Relaxed point defects in Mg4ZnSe5 (R3m)

Each is one defect in a periodic cell, named by the atoms that it adds and removes. Nearby atoms may have rearranged, and its site needn't be the most stable one. Unless it was free, the lattice is the bulk crystal's, which may come from another functional.

Ag in place of one Zn atom (AgMg64Se80Zn15, atomic moments summing to 0.7 μB), relaxed in r2SCAN+rVV10:
160
Lattice="-16.5852 0 0 -8.2926 -14.3632 0 -8.2926 4.7877 16.9885" pbc="T T T"
Mg -18.661 -10.778 0.002
Mg -14.51 -10.779 0.008
Mg -10.367 -10.777 0.002
Mg -6.221 -10.774 0.002
Mg -16.585 -7.189 0.013
Mg -12.457 -7.195 0.015
Mg -8.301 -7.176 0.005
Mg -14.517 -3.593 0.001
Mg -10.37 -3.606 0.005
Mg -6.215 -3.597 -0.002
Mg -12.443 -0.002 0.001
Se -20.735 -11.972 0.888
Se -16.587 -11.987 0.873
Se -12.436 -11.976 0.891
Se -8.293 -11.971 0.89
Se -18.664 -8.384 0.892
Se -14.526 -8.395 0.931
Se -10.372 -8.382 0.885
Se -6.225 -8.375 0.874
Se -16.585 -4.793 0.894
Se -12.448 -4.797 0.89
Se -8.29 -4.786 0.892
Se -4.14 -4.791 0.884
Se -14.514 -1.2 0.89
Se -10.369 -1.208 0.872
Se -6.215 -1.203 0.878
Se -2.069 -1.2 0.888
Mg -20.744 -11.975 3.449
Mg -16.592 -12.039 3.434
Mg -22.832 -8.365 3.432
Mg -10.375 -8.379 3.448
Mg -20.729 -4.791 3.448
Mg -10.375 -1.233 3.431
Mg -6.213 -1.212 3.44
Mg -24.88 -11.969 3.454
Mg -12.434 -11.981 3.455
Mg -18.705 -8.374 3.459
Mg -14.527 -8.404 3.511
Mg -16.588 -4.802 3.459
Mg -12.45 -4.808 3.454
Mg -8.293 -4.787 3.454
Mg -18.653 -1.205 3.454
Mg -14.514 -1.207 3.455
Se -24.887 -9.573 4.311
Se -20.776 -9.577 4.298
Se -16.65 -9.638 4.26
Se -12.433 -9.589 4.326
Se -22.805 -5.979 4.313
Se -18.664 -5.988 4.323
Se -14.519 -6 4.333
Se -10.366 -5.986 4.313
Se -20.727 -2.4 4.31
Se -16.582 -2.407 4.32
Se -12.444 -2.414 4.314
Se -8.291 -2.394 4.309
Se -18.652 1.189 4.319
Se -14.519 1.188 4.317
Se -10.387 1.159 4.288
Se -6.211 1.177 4.31
Zn -20.811 -9.551 6.742
Zn -10.38 1.149 6.728
Zn -24.866 -9.553 6.76
Zn -12.361 -9.594 6.779
Zn -22.795 -5.962 6.763
Zn -14.494 -5.956 6.788
Zn -10.348 -5.974 6.762
Zn -18.641 -5.949 6.778
Zn -20.719 -2.381 6.759
Zn -16.569 -2.408 6.769
Zn -12.413 -2.401 6.763
Zn -8.277 -2.374 6.758
Zn -18.634 1.186 6.768
Zn -14.523 1.184 6.763
Zn -6.17 1.19 6.761
Ag -16.581 -9.609 6.867
Se -26.893 -10.784 7.532
Se -22.829 -10.783 7.527
Se -18.81 -10.842 7.468
Se -14.358 -10.84 7.542
Se -24.865 -7.169 7.52
Se -20.73 -7.171 7.512
Se -12.419 -7.182 7.514
Se -22.797 -3.575 7.518
Se -18.659 -3.563 7.528
Se -14.485 -3.566 7.533
Se -10.345 -3.583 7.52
Se -20.701 -0.015 7.527
Se -16.575 -0.014 7.531
Se -12.449 -0.014 7.52
Se -8.284 0.017 7.505
Se -16.578 -7.045 7.555
Mg -26.936 -10.773 10.103
Mg -22.8 -10.766 10.099
Mg -14.469 -10.765 10.09
Mg -18.64 -10.749 10.057
Mg -24.874 -7.175 10.092
Mg -20.73 -7.173 10.082
Mg -12.432 -7.176 10.083
Mg -16.57 -7.134 10.099
Mg -22.803 -3.581 10.089
Mg -18.657 -3.58 10.097
Mg -14.507 -3.578 10.104
Mg -10.361 -3.583 10.092
Mg -20.726 0.007 10.096
Mg -16.583 0 10.103
Mg -12.431 0.008 10.093
Mg -8.288 0.014 10.078
Se -8.279 2.415 10.945
Se -26.945 -8.374 10.973
Se -22.8 -8.371 10.974
Se -18.646 -8.362 10.953
Se -14.507 -8.367 10.969
Se -24.874 -4.781 10.976
Se -20.732 -4.781 10.973
Se -16.582 -4.751 11.006
Se -12.432 -4.783 10.973
Se -22.806 -1.186 10.973
Se -18.658 -1.19 10.987
Se -14.502 -1.183 10.983
Se -10.356 -1.187 10.972
Se -20.706 2.392 11.001
Se -16.571 2.393 10.984
Se -12.418 2.409 10.96
Mg -26.951 -8.378 13.538
Mg -22.802 -8.376 13.54
Mg -18.654 -8.374 13.523
Mg -14.51 -8.373 13.533
Mg -24.876 -4.787 13.542
Mg -20.732 -4.786 13.539
Mg -12.437 -4.787 13.538
Mg -22.807 -1.193 13.539
Mg -18.665 -1.198 13.55
Mg -14.509 -1.193 13.546
Mg -10.359 -1.194 13.54
Mg -16.581 2.388 13.546
Mg -12.429 2.4 13.531
Mg -8.29 2.403 13.517
Mg -16.585 -4.775 13.562
Mg -20.725 2.394 13.558
Se -29.025 -9.57 14.429
Se -24.876 -9.577 14.419
Se -20.725 -9.571 14.421
Se -16.584 -9.571 14.421
Se -26.95 -5.984 14.428
Se -22.803 -5.983 14.433
Se -18.66 -5.985 14.428
Se -14.51 -5.982 14.43
Se -24.875 -2.394 14.437
Se -20.74 -2.395 14.439
Se -16.585 -2.38 14.437
Se -12.433 -2.392 14.425
Se -22.81 1.202 14.426
Se -18.653 1.193 14.436
Se -14.5 1.202 14.426
Se -10.357 1.203 14.42
Mg -12.44 -2.395 16.985
Mg -26.945 1.195 16.985
Mg -16.585 4.77 16.978
Mg -12.433 4.784 16.985
Mg -8.292 4.787 16.986

Ge in place of one Se atom (GeMg28Se34Zn7, charge +2), loosely relaxed in r2SCAN+rVV10:
70
Lattice="-8.2926 -7.1816 0 2.0732 -10.7724 0 0 -2.3939 16.9885" pbc="T T T"
Mg -6.285 -10.726 0.001
Mg -0.06 -7.123 0.002
Mg -2.019 -3.588 0.051
Se -6.232 -15.509 0.819
Se -4.175 -11.977 0.768
Se -2.12 -8.379 0.84
Se -4.147 -4.772 0.837
Se -0.033 -11.933 0.878
Se -6.248 -8.315 0.851
Se 0.033 -4.789 1.089
Mg -6.305 -15.958 3.245
Mg -3.797 -11.709 3.183
Mg -0.098 -11.888 3.415
Mg -6.267 -8.271 3.38
Mg -2.209 -8.282 3.366
Mg -4.254 -4.717 3.353
Mg -0.275 -4.601 3.63
Se -4.256 -9.547 4.281
Se -0.141 -9.47 4.297
Se -2.282 -5.953 4.328
Se -0.064 -2.184 4.313
Se -4.206 -16.65 4.381
Se -2.144 -13.14 4.36
Ge -7.106 -12.698 5.847
Zn -5.161 -13.877 6.379
Zn -4.107 -9.702 6.715
Zn -0.009 -9.513 6.735
Zn -4.064 -16.956 6.832
Zn -1.794 -13.115 6.814
Zn -2.256 -5.999 6.769
Zn 0.003 -2.246 6.757
Se -6.293 -10.814 7.389
Se -0.091 -7.072 7.414
Se -6.243 -17.855 7.535
Se -2.02 -10.774 7.517
Se -1.921 -3.617 7.519
Se -4.146 -7.38 7.553
Se -3.533 -14.674 7.757
Mg -6.242 -10.846 10.048
Mg -6.224 -17.956 10.125
Mg -2.056 -10.776 10.116
Mg -4.132 -7.234 10.143
Mg 0.037 -7.144 10.073
Mg -2.059 -3.603 10.115
Mg -4.075 -14.409 10.28
Se -4.146 -11.971 10.929
Se -6.229 -8.443 10.889
Se -2.01 -8.379 10.935
Se -6.218 -15.556 10.955
Se -1.992 -15.634 11.039
Se 0.004 -11.983 10.956
Se 0.007 -4.798 10.978
Mg -6.235 -15.552 13.536
Mg -4.171 -11.966 13.511
Mg -0.007 -11.955 13.521
Mg -6.229 -8.405 13.465
Mg -2.046 -8.37 13.515
Mg 0.002 -4.795 13.544
Mg -2.019 -15.602 13.591
Se -4.149 -16.782 14.344
Se -2.084 -13.173 14.348
Se -4.141 -9.565 14.349
Se -6.224 -13.167 14.439
Se 0.002 -9.571 14.441
Se -0.009 -2.391 14.377
Se -2.024 -6.011 14.49
Mg -4.124 -16.778 16.875
Mg -2.081 -13.146 16.872
Mg 2.033 -13.142 16.909
Mg -4.168 -9.553 16.892

Ge in place of one Se atom (GeMg28Se34Zn7, charge +4), relaxed in r2SCAN+rVV10:
70
Lattice="-8.2926 -7.1816 0 2.0732 -10.7724 0 0 -2.3939 16.9885" pbc="T T T"
Se -6.18 -15.612 0.821
Se -0.066 -11.978 0.825
Se -2.033 -8.312 0.82
Se -4.148 -4.786 0.805
Se -4.29 -11.876 0.906
Se -6.218 -8.556 0.911
Se 0.163 -4.695 0.897
Mg -6.215 -10.78 2.619
Mg -6.31 -15.471 3.357
Mg 0.126 -11.921 3.359
Mg -2.099 -8.507 3.356
Mg -4.144 -4.787 3.353
Mg -3.873 -12.16 3.627
Mg -6.193 -8.055 3.635
Mg -0.299 -4.94 3.621
Se -6.239 -13.03 4.189
Se -4.253 -9.669 4.181
Se 0.006 -9.569 4.237
Se 0.13 -2.454 4.173
Se -4.204 -16.496 4.307
Se -1.806 -13.242 4.304
Se -2.273 -6.175 4.313
Zn -4.154 -9.59 6.747
Zn 0.01 -9.565 6.689
Zn 0.038 -2.406 6.73
Zn -4.157 -16.717 6.773
Zn -2.026 -13.174 6.767
Zn -6.229 -13.131 6.766
Zn -2.115 -6.012 6.779
Se -6.22 -17.975 7.389
Se -4.137 -14.322 7.428
Se -2.058 -10.77 7.398
Se -4.187 -7.213 7.447
Se 0.004 -7.179 7.4
Se -2.024 -3.608 7.427
Se -6.207 -10.765 7.459
Mg -6.25 -17.993 9.953
Mg -4.087 -14.392 9.993
Mg -2.039 -10.79 9.964
Mg -6.205 -10.711 10.029
Mg -4.154 -7.195 10.018
Mg -0.05 -7.212 9.972
Mg -2.047 -3.569 9.985
Se -6.217 -15.558 10.78
Se -4.146 -11.985 10.829
Se 0.039 -4.811 10.839
Se -2.02 -15.569 10.897
Se -2.091 -8.417 10.897
Se -6.244 -8.34 10.925
Se 0.003 -11.978 10.978
Mg -6.253 -16.071 13.192
Mg -3.702 -11.734 13.239
Mg -0.437 -4.532 13.241
Mg -2.099 -15.596 13.432
Mg -2.106 -8.358 13.43
Mg 0 -11.972 13.547
Mg -6.195 -8.366 13.454
Se -4.17 -16.721 14.388
Se -2.087 -13.221 14.409
Se -4.173 -9.588 14.399
Se -0.04 -9.536 14.395
Se -2.072 -6.006 14.393
Se 0.05 -2.392 14.414
Ge -6.212 -13.156 16.549
Mg -4.165 -16.755 16.936
Mg -4.128 -9.585 16.945
Mg 0.085 -9.584 16.938
Mg -2.073 -5.966 16.938
Mg -2.094 -13.087 16.953
Mg -0.055 -2.451 16.956

Ge in place of one Se atom (GeMg28Se34Zn7, charge +3, atomic moments summing to 0.5 μB), relaxed in r2SCAN+rVV10:
70
Lattice="-8.2926 -7.1816 0 2.0732 -10.7724 0 0 -2.3939 16.9885" pbc="T T T"
Mg -4.118 -14.389 0.043
Mg -2.072 -10.788 0.034
Mg 2.059 -10.767 0.04
Mg -4.152 -7.183 0.015
Mg -0.051 -7.202 0.044
Mg -2.062 -3.587 0.023
Mg -6.2 -10.721 0.057
Se 0.02 -4.786 0.847
Se -6.233 -15.542 0.864
Se -4.15 -11.986 0.888
Se -0.002 -11.978 0.907
Se -2.105 -8.398 0.894
Se -6.23 -8.347 0.916
Se -4.128 -4.792 0.885
Mg -6.32 -15.507 3.404
Mg -4.223 -11.906 3.43
Mg -0.114 -11.945 3.426
Mg -6.274 -8.339 3.446
Mg -2.148 -8.318 3.421
Mg -4.228 -4.767 3.408
Mg -0.068 -4.723 3.373
Se -4.242 -16.708 4.274
Se -6.299 -13.109 4.271
Se -4.207 -9.526 4.31
Se -0.086 -9.548 4.284
Se -2.147 -5.908 4.258
Se -0.084 -2.332 4.341
Se -2.178 -13.152 4.353
Zn -4.152 -16.791 6.643
Zn -6.45 -13.053 6.649
Zn -1.692 -12.794 6.624
Zn -2.323 -5.896 6.641
Zn -0.057 -2.878 6.629
Zn -4.247 -9.504 6.698
Zn -0.271 -9.365 6.655
Se -0.234 -7.014 7.392
Se -4.253 -7.152 7.543
Se -6.378 -17.592 7.622
Se -4.518 -14.453 7.622
Se -6.248 -10.753 7.571
Se -2.17 -10.651 7.583
Se -2.16 -3.559 7.618
Ge -6.038 -15.673 9.196
Mg -0.148 -7.096 9.919
Mg -6.054 -18.481 10.008
Mg -3.6 -14.266 10.008
Mg -6.088 -10.88 10.138
Mg -1.984 -10.794 10.146
Mg -4.042 -7.26 10.104
Mg -1.926 -3.646 10.22
Se -4.03 -12.054 11.02
Se 0.088 -11.998 11.023
Se -6.046 -8.499 11.042
Se -1.956 -8.429 11.009
Se 0.15 -4.869 11.024
Se -1.889 -15.678 11.054
Mg -2.004 -15.572 13.636
Mg -4.042 -11.995 13.609
Mg 0.078 -12.023 13.616
Mg -6.176 -8.46 13.626
Mg -2.05 -8.374 13.591
Mg 0.035 -4.83 13.612
Mg -6.182 -15.584 14.176
Se -4.067 -16.821 14.433
Se -4.085 -9.611 14.441
Se -0.008 -9.627 14.442
Se -2 -13.195 14.459
Se -6.146 -13.137 14.457
Se -2.022 -6.011 14.456
Se 0.051 -2.447 14.462

Ge in place of one Se atom (GeMg28Se34Zn7, charge -2), relaxed in r2SCAN+rVV10:
70
Lattice="-8.2926 -7.1816 0 2.0732 -10.7724 0 0 -2.3939 16.9885" pbc="T T T"
Mg -4.193 -14.337 0.078
Mg -6.215 -10.817 0.062
Mg -4.151 -7.185 0.066
Mg 0.039 -7.153 0.064
Se -6.225 -15.649 0.824
Se -4.065 -11.919 0.824
Se -0.072 -4.741 0.822
Se -0.002 -11.972 0.868
Se -6.208 -8.417 0.91
Se -2.047 -8.342 0.908
Se -4.188 -4.786 0.908
Mg -6.219 -15.566 3.488
Mg -0.003 -11.975 3.46
Mg -4.145 -11.946 3.487
Mg -6.173 -8.514 3.506
Mg -1.976 -8.258 3.504
Mg -4.291 -4.768 3.506
Mg 0.005 -4.793 3.481
Ge -6.207 -13.167 4.023
Se -2.032 -13.163 4.33
Se -0.019 -9.624 4.33
Se -4.011 -9.52 4.33
Se -6.249 -6.123 4.335
Se -2.168 -5.884 4.33
Se -0.03 -2.363 4.33
Zn -6.214 -13.157 6.339
Zn -4.147 -16.727 6.773
Zn -2.074 -13.2 6.77
Zn -4.159 -9.566 6.769
Zn -0.039 -9.544 6.773
Zn -2.06 -5.995 6.768
Zn 0.036 -2.368 6.771
Se -6.235 -17.928 7.541
Se -4.121 -14.375 7.537
Se -2.081 -10.798 7.546
Se -6.207 -10.729 7.533
Se -0.027 -7.192 7.534
Se -2.043 -3.585 7.542
Se -4.146 -7.176 7.55
Mg -6.206 -17.94 10.081
Mg -4.14 -14.366 10.057
Mg -6.216 -10.75 10.057
Mg -2.082 -10.781 10.085
Mg -4.142 -7.178 10.094
Mg -0.02 -7.199 10.055
Mg -2.064 -3.594 10.083
Se -2.068 -15.555 11
Se -6.22 -15.55 10.993
Se -4.156 -11.973 10.995
Se 0.012 -11.964 10.977
Se -6.214 -8.367 11.018
Se -2.081 -8.395 11.018
Se 0.012 -4.801 10.973
Mg -2.096 -15.543 13.55
Mg 0.028 -11.953 13.53
Mg 0.001 -4.819 13.525
Mg -6.219 -15.556 13.55
Mg -4.158 -11.967 13.551
Mg -6.214 -8.365 13.575
Mg -2.077 -8.394 13.573
Se -6.219 -13.169 14.448
Se -2.051 -13.137 14.398
Se 0.009 -9.575 14.449
Se -2.099 -5.982 14.404
Se 0.009 -2.427 14.399
Se -4.15 -16.748 14.461
Se -4.151 -9.582 14.47
Mg -2.032 -13.109 16.972
Mg -8.273 -9.635 16.974
Mg -2.139 -5.979 16.977

Ge in place of one Se atom (GeMg28Se34Zn7, charge +1, atomic moments summing to 0.4 μB), relaxed in r2SCAN+rVV10:
70
Lattice="-8.2926 -7.1816 0 2.0732 -10.7724 0 0 -2.3939 16.9885" pbc="T T T"
Mg -6.264 -10.741 0.005
Mg -0.032 -7.147 0.005
Mg -2.054 -3.583 0.027
Se -2.115 -8.366 0.845
Se -4.168 -4.758 0.849
Se -6.234 -15.502 0.903
Se -4.199 -11.976 0.881
Se -0.037 -11.939 0.857
Se -6.243 -8.329 0.856
Se 0.004 -4.782 1.004
Mg -6.246 -15.391 3.44
Mg -4.269 -12.016 3.412
Mg -0.086 -11.832 3.393
Mg -2.201 -8.39 3.387
Mg -6.303 -8.274 3.398
Mg -4.216 -4.713 3.39
Mg -0.174 -4.694 3.566
Se -2.143 -13.102 4.326
Se -4.285 -9.619 4.256
Se -0.032 -9.423 4.277
Se -2.238 -6.005 4.282
Se -0.094 -2.25 4.275
Se -4.211 -16.641 4.355
Ge -7.062 -12.724 5.829
Zn -5.055 -13.912 6.142
Zn -4.086 -9.674 6.69
Zn -0.03 -9.553 6.714
Zn -2.199 -6.017 6.723
Zn 0.044 -2.265 6.716
Zn -4.048 -16.954 6.791
Zn -1.777 -13.167 6.759
Se -6.232 -10.752 7.403
Se -0.104 -7.163 7.439
Se -6.227 -17.88 7.516
Se -2.018 -10.819 7.495
Se -4.116 -7.357 7.534
Se -1.887 -3.637 7.498
Se -3.559 -14.662 7.72
Mg -6.227 -10.815 10.026
Mg -6.22 -17.962 10.099
Mg -2.049 -10.778 10.082
Mg -4.131 -7.219 10.12
Mg 0.025 -7.153 10.054
Mg -2.053 -3.608 10.085
Mg -4.092 -14.389 10.234
Se -6.219 -15.56 10.949
Se -4.139 -11.96 10.937
Se -6.223 -8.422 10.921
Se -2.023 -8.385 10.943
Se -2.007 -15.612 11.03
Se 0.006 -11.989 10.962
Se 0.021 -4.793 10.968
Mg -6.235 -15.552 13.528
Mg -4.161 -11.959 13.518
Mg -0.016 -11.972 13.536
Mg -6.234 -8.388 13.497
Mg -2.053 -8.374 13.518
Mg 0.007 -4.775 13.542
Mg -2.039 -15.583 13.588
Se -4.156 -16.765 14.38
Se -6.22 -13.164 14.431
Se -2.096 -13.171 14.407
Se -4.144 -9.559 14.373
Se 0.002 -9.578 14.433
Se -0.008 -2.379 14.422
Se -2.034 -6 14.457
Mg -4.167 -16.744 16.928
Mg -4.169 -9.542 16.929
Mg -2.124 -13.156 16.962
Mg 2.038 -13.117 16.982

Ge in place of one Se atom (GeMg64Se79Zn16, atomic moments summing to 0.9 μB), relaxed in r2SCAN+rVV10:
160
Lattice="-16.5852 0 0 -8.2926 -14.3632 0 -8.2926 4.7877 16.9885" pbc="T T T"
Mg -22.802 -10.776 0.011
Mg -10.361 -10.772 0.011
Mg -8.282 -7.181 0.014
Mg -18.653 -3.592 0.012
Mg -14.506 -3.595 0.007
Mg -10.362 -3.591 0.016
Mg -6.213 -3.596 0.016
Mg -16.58 -0.003 0.014
Mg -12.433 -0.004 0.007
Mg -4.143 -0.003 0.012
Se -16.577 -11.989 0.78
Se -18.656 -8.38 0.845
Se -14.49 -8.375 0.782
Se -20.724 -11.972 0.894
Se -12.44 -11.968 0.889
Se -8.289 -11.971 0.897
Se -10.36 -8.377 0.893
Se -6.209 -8.383 0.9
Se -16.58 -4.794 0.896
Se -12.435 -4.792 0.899
Se -8.287 -4.789 0.898
Se -4.137 -4.793 0.902
Se -14.506 -1.201 0.895
Se -10.36 -1.195 0.901
Se -6.217 -1.199 0.895
Se -2.069 -1.199 0.897
Mg -16.546 -12.017 3.312
Mg -14.452 -8.391 3.315
Mg -18.701 -8.357 3.392
Mg -24.866 -11.976 3.463
Mg -20.713 -11.977 3.46
Mg -12.426 -11.976 3.456
Mg -22.791 -8.387 3.467
Mg -10.354 -8.381 3.46
Mg -20.715 -4.795 3.47
Mg -16.572 -4.804 3.462
Mg -12.442 -4.8 3.468
Mg -8.283 -4.79 3.464
Mg -18.648 -1.205 3.463
Mg -14.507 -1.203 3.461
Mg -10.357 -1.189 3.47
Mg -6.208 -1.202 3.462
Se -18.621 -13.14 4.316
Se -24.867 -9.581 4.32
Se -20.711 -9.584 4.34
Se -12.434 -9.584 4.314
Se -22.791 -5.992 4.321
Se -18.642 -6.003 4.342
Se -14.516 -6.031 4.316
Se -10.358 -5.987 4.319
Se -20.721 -2.4 4.321
Se -16.575 -2.409 4.32
Se -12.433 -2.398 4.319
Se -8.284 -2.394 4.32
Se -18.647 1.19 4.318
Se -14.496 1.192 4.319
Se -6.21 1.2 4.314
Ge -16.538 -9.605 4.472
Zn -24.895 -9.574 6.768
Zn -20.74 -9.583 6.799
Zn -12.473 -9.576 6.774
Zn -16.665 -9.526 6.831
Zn -22.806 -5.978 6.771
Zn -18.65 -5.972 6.801
Zn -14.528 -6.003 6.776
Zn -10.372 -5.981 6.767
Zn -20.736 -2.375 6.768
Zn -16.58 -2.393 6.769
Zn -12.437 -2.388 6.768
Zn -8.292 -2.376 6.768
Zn -18.664 1.204 6.766
Zn -14.51 1.195 6.769
Zn -10.354 1.231 6.777
Zn -6.229 1.237 6.775
Se -26.969 -10.766 7.511
Se -22.824 -10.775 7.519
Se -24.881 -7.18 7.515
Se -20.732 -7.18 7.519
Se -12.441 -7.181 7.52
Se -22.806 -3.583 7.515
Se -18.665 -3.573 7.519
Se -14.506 -3.599 7.506
Se -10.362 -3.587 7.516
Se -20.743 0.016 7.512
Se -16.587 0.001 7.513
Se -12.426 0.005 7.507
Se -8.29 0.012 7.522
Se -18.706 -10.781 7.612
Se -14.517 -10.765 7.567
Se -16.596 -7.134 7.612
Mg -26.959 -10.774 10.083
Mg -22.806 -10.778 10.09
Mg -14.505 -10.775 10.113
Mg -24.879 -7.184 10.084
Mg -20.728 -7.184 10.091
Mg -12.446 -7.184 10.088
Mg -22.803 -3.587 10.084
Mg -18.654 -3.586 10.09
Mg -14.515 -3.592 10.081
Mg -10.368 -3.588 10.084
Mg -20.734 0.008 10.082
Mg -16.584 0 10.082
Mg -12.439 0.005 10.082
Mg -8.293 0.009 10.089
Mg -18.677 -10.78 10.157
Mg -16.586 -7.16 10.157
Se -26.953 -8.38 10.968
Se -22.804 -8.382 10.966
Se -18.662 -8.374 11.009
Se -14.51 -8.379 11
Se -24.877 -4.787 10.96
Se -20.728 -4.786 10.966
Se -16.584 -4.76 11.013
Se -12.442 -4.786 10.967
Se -22.805 -1.193 10.969
Se -18.659 -1.19 10.969
Se -14.51 -1.197 10.97
Se -10.367 -1.193 10.969
Se -20.724 2.39 10.993
Se -16.591 2.392 10.969
Se -12.461 2.38 11.014
Se -8.291 2.395 11
Mg -26.952 -8.383 13.529
Mg -22.802 -8.39 13.526
Mg -24.878 -4.787 13.52
Mg -20.72 -4.784 13.526
Mg -12.446 -4.785 13.528
Mg -22.801 -1.194 13.53
Mg -18.646 -1.188 13.53
Mg -14.513 -1.195 13.534
Mg -10.371 -1.191 13.529
Mg -20.728 2.391 13.55
Mg -16.585 2.379 13.531
Mg -18.66 -8.377 13.566
Mg -14.507 -8.381 13.558
Mg -16.582 -4.778 13.566
Mg -12.445 2.387 13.567
Mg -8.287 2.391 13.557
Se -29.017 -9.578 14.436
Se -24.877 -9.59 14.399
Se -20.734 -9.578 14.441
Se -16.583 -9.576 14.442
Se -26.956 -5.982 14.401
Se -22.797 -5.989 14.382
Se -18.657 -5.98 14.44
Se -14.508 -5.984 14.438
Se -24.881 -2.391 14.402
Se -20.718 -2.386 14.4
Se -16.581 -2.383 14.442
Se -12.441 -2.392 14.42
Se -22.799 1.192 14.436
Se -18.655 1.196 14.441
Se -14.518 1.19 14.443
Se -10.363 1.194 14.439
Mg -22.784 -5.996 16.934
Mg -26.963 -5.991 16.957
Mg -24.878 -2.381 16.959
Mg -20.696 -2.376 16.955
Mg -12.449 -2.386 16.979
Mg -16.582 4.749 16.954

Ge in place of one Se atom (GeMg64Se79Zn16, charge -1, atomic moments summing to 0.5 μB), relaxed in r2SCAN+rVV10:
160
Lattice="-16.5852 0 0 -8.2926 -14.3632 0 -8.2926 4.7877 16.9885" pbc="T T T"
Mg -20.735 -14.357 0.011
Mg -22.803 -10.769 0.01
Mg -10.366 -10.773 0.01
Mg -16.6 -7.205 0.011
Mg -18.655 -3.607 0.012
Mg -14.521 -3.603 0.013
Mg -10.376 -3.585 0.013
Mg -16.584 -0.004 0.012
Mg -4.144 -0.003 0.011
Se -16.579 -11.99 0.801
Se -14.489 -8.381 0.829
Se -18.728 -8.348 0.813
Se -20.731 -11.966 0.892
Se -12.437 -11.973 0.893
Se -8.291 -11.971 0.892
Se -10.366 -8.372 0.878
Se -6.242 -8.367 0.87
Se -16.586 -4.808 0.898
Se -12.442 -4.789 0.896
Se -8.301 -4.78 0.89
Se -4.164 -4.783 0.875
Se -14.512 -1.204 0.89
Se -10.369 -1.193 0.892
Se -6.224 -1.2 0.88
Se -2.071 -1.208 0.891
Mg -16.428 -11.872 3.376
Mg -14.506 -8.589 3.411
Mg -22.865 -8.363 3.443
Mg -18.787 -8.341 3.417
Mg -20.767 -4.764 3.449
Mg -24.847 -11.985 3.464
Mg -20.686 -11.957 3.47
Mg -12.401 -12.001 3.471
Mg -10.357 -8.371 3.45
Mg -16.575 -4.875 3.475
Mg -12.477 -4.82 3.474
Mg -8.313 -4.77 3.461
Mg -18.632 -1.238 3.463
Mg -14.506 -1.216 3.463
Mg -6.22 -1.204 3.455
Mg -10.363 -1.147 3.471
Se -18.564 -13.1 4.297
Se -24.898 -9.591 4.327
Se -20.842 -9.574 4.33
Se -12.365 -9.615 4.339
Ge -16.745 -9.493 4.307
Se -14.509 -6.115 4.306
Se -22.832 -5.973 4.323
Se -10.373 -5.982 4.325
Se -18.717 -5.935 4.33
Se -16.561 -2.452 4.314
Se -20.733 -2.383 4.328
Se -12.422 -2.406 4.315
Se -8.302 -2.38 4.327
Se -18.615 1.158 4.321
Se -14.475 1.18 4.318
Se -6.172 1.163 4.335
Zn -16.586 -9.534 6.64
Zn -10.353 1.251 6.75
Zn -24.868 -9.602 6.778
Zn -20.717 -9.599 6.774
Zn -12.444 -9.614 6.788
Zn -22.78 -5.996 6.777
Zn -18.629 -6.001 6.776
Zn -14.514 -6.016 6.757
Zn -10.348 -6.005 6.777
Zn -20.708 -2.398 6.78
Zn -16.568 -2.422 6.763
Zn -12.418 -2.39 6.768
Zn -8.28 -2.372 6.78
Zn -18.637 1.173 6.772
Zn -14.492 1.177 6.77
Zn -6.201 1.23 6.787
Se -26.934 -10.799 7.536
Se -22.807 -10.795 7.534
Se -24.86 -7.198 7.527
Se -20.72 -7.192 7.53
Se -12.424 -7.2 7.524
Se -22.795 -3.592 7.524
Se -18.647 -3.592 7.533
Se -14.487 -3.606 7.51
Se -10.349 -3.6 7.523
Se -20.716 -0.008 7.532
Se -16.567 -0.026 7.515
Se -12.414 -0.002 7.515
Se -8.286 0.016 7.525
Se -18.686 -10.778 7.579
Se -14.484 -10.783 7.584
Se -16.574 -7.136 7.594
Mg -26.951 -10.784 10.093
Mg -22.803 -10.784 10.092
Mg -18.673 -10.778 10.118
Mg -14.495 -10.779 10.119
Mg -24.877 -7.187 10.088
Mg -20.726 -7.186 10.087
Mg -16.582 -7.161 10.132
Mg -12.441 -7.19 10.082
Mg -22.804 -3.589 10.086
Mg -18.651 -3.589 10.09
Mg -14.511 -3.597 10.073
Mg -10.365 -3.591 10.085
Mg -20.73 0.003 10.091
Mg -16.583 -0.007 10.071
Mg -12.43 0.005 10.078
Mg -8.291 0.012 10.085
Se -14.508 -1.198 10.946
Se -26.951 -8.387 10.968
Se -22.802 -8.387 10.966
Se -18.658 -8.375 10.996
Se -14.507 -8.377 10.998
Se -24.877 -4.79 10.967
Se -20.727 -4.787 10.965
Se -16.58 -4.763 11.006
Se -12.439 -4.793 10.961
Se -22.806 -1.193 10.972
Se -18.654 -1.193 10.967
Se -10.361 -1.195 10.967
Se -20.717 2.384 11.009
Se -16.584 2.38 10.968
Se -12.45 2.382 11.004
Se -8.292 2.397 10.994
Mg -26.955 -8.379 13.529
Mg -22.802 -8.387 13.525
Mg -24.882 -4.789 13.53
Mg -20.724 -4.784 13.523
Mg -12.442 -4.792 13.521
Mg -22.811 -1.199 13.534
Mg -18.659 -1.187 13.521
Mg -14.525 -1.189 13.499
Mg -10.361 -1.198 13.528
Mg -16.592 2.383 13.522
Mg -8.293 2.392 13.55
Mg -18.66 -8.377 13.552
Mg -14.511 -8.376 13.552
Mg -16.584 -4.778 13.558
Mg -20.731 2.391 13.561
Mg -12.44 2.387 13.557
Se -29.023 -9.575 14.431
Se -24.88 -9.588 14.391
Se -20.732 -9.578 14.431
Se -16.585 -9.575 14.433
Se -26.957 -5.986 14.407
Se -22.797 -5.989 14.387
Se -18.658 -5.98 14.43
Se -14.511 -5.98 14.43
Se -24.88 -2.397 14.417
Se -20.725 -2.386 14.398
Se -16.589 -2.377 14.414
Se -12.457 -2.386 14.366
Se -22.806 1.192 14.433
Se -18.656 1.195 14.433
Se -14.522 1.192 14.416
Se -10.364 1.19 14.432
Mg -12.484 -2.373 16.928
Mg -26.957 -5.97 16.986
Mg -22.796 -5.987 16.957
Mg -20.723 -2.383 16.965
Mg -16.598 -2.379 16.978
Mg -14.524 1.199 16.981
Mg -16.591 4.768 16.957
